Relaxed crystal structures

HfTaH4 (P4/mmm), relaxed in r2SCAN:
{"group": "P4/mmm", "cell": {"a": 3.282, "c": 4.527}, "sites": [["Hf", "1a", 0, 0, 0], ["Ta", "1d", 0.5, 0.5, 0.5], ["H", "4i", 0, 0.5, 0.2629]]}

Hf2CH2 (P-3m1), relaxed in r2SCAN:
{"group": "P-3m1", "cell": {"a": 3.301, "c": 5.386}, "sites": [["C", "1a", 0, 0, 0], ["Hf", "2d", "1/3", "2/3", 0.2334], ["H", "2d", "1/3", "2/3", 0.6134]]}

Hf2NH2 (P-3m1), relaxed in r2SCAN:
{"group": "P-3m1", "cell": {"a": 3.222, "c": 5.42}, "sites": [["N", "1a", 0, 0, 0], ["Hf", "2d", "1/3", "2/3", 0.2357], ["H", "2d", "1/3", "2/3", 0.6147]]}

Hf2PdH2 (I4/mmm), relaxed in PBEsol:
{"group": "I4/mmm", "cell": {"a": 3.142, "c": 12.352}, "sites": [["Pd", "2a", 0, 0, 0], ["Hf", "4e", 0, 0, 0.3574], ["H", "4d", 0, 0.5, 0.25]]}

NaTaH4 (R-3m), relaxed in r2SCAN:
{"group": "R-3m", "cell": {"a": 3.165, "c": 18.551}, "sites": [["Ta", "3a", 0, 0, 0], ["Na", "3b", 0, 0, 0.5], ["H", "6c", 0, 0, 0.1017], ["H", "6c", 0, 0, 0.3699]]}

Li2TaH5 (R-3m), relaxed in r2SCAN:
{"group": "R-3m", "cell": {"a": 3.058, "c": 23.739}, "sites": [["Ta", "3a", 0, 0, 0], ["Li", "6c", 0, 0, 0.2151], ["H", "6c", 0, 0, 0.08], ["H", "6c", 0, 0, 0.3013], ["H", "3b", 0, 0, 0.5]]}

Na2TaH5 (R-3m), relaxed in r2SCAN:
{"group": "R-3m", "cell": {"a": 3.199, "c": 26.88}, "sites": [["Ta", "3a", 0, 0, 0], ["Na", "6c", 0, 0, 0.2189], ["H", "6c", 0, 0, 0.0701], ["H", "6c", 0, 0, 0.3093], ["H", "3b", 0, 0, 0.5]]}

CaHfH4 (R-3m), relaxed in r2SCAN:
{"group": "R-3m", "cell": {"a": 3.454, "c": 17.732}, "sites": [["Hf", "3a", 0, 0, 0], ["Ca", "3b", 0, 0, 0.5], ["H", "6c", 0, 0, 0.1126], ["H", "6c", 0, 0, 0.3668]]}
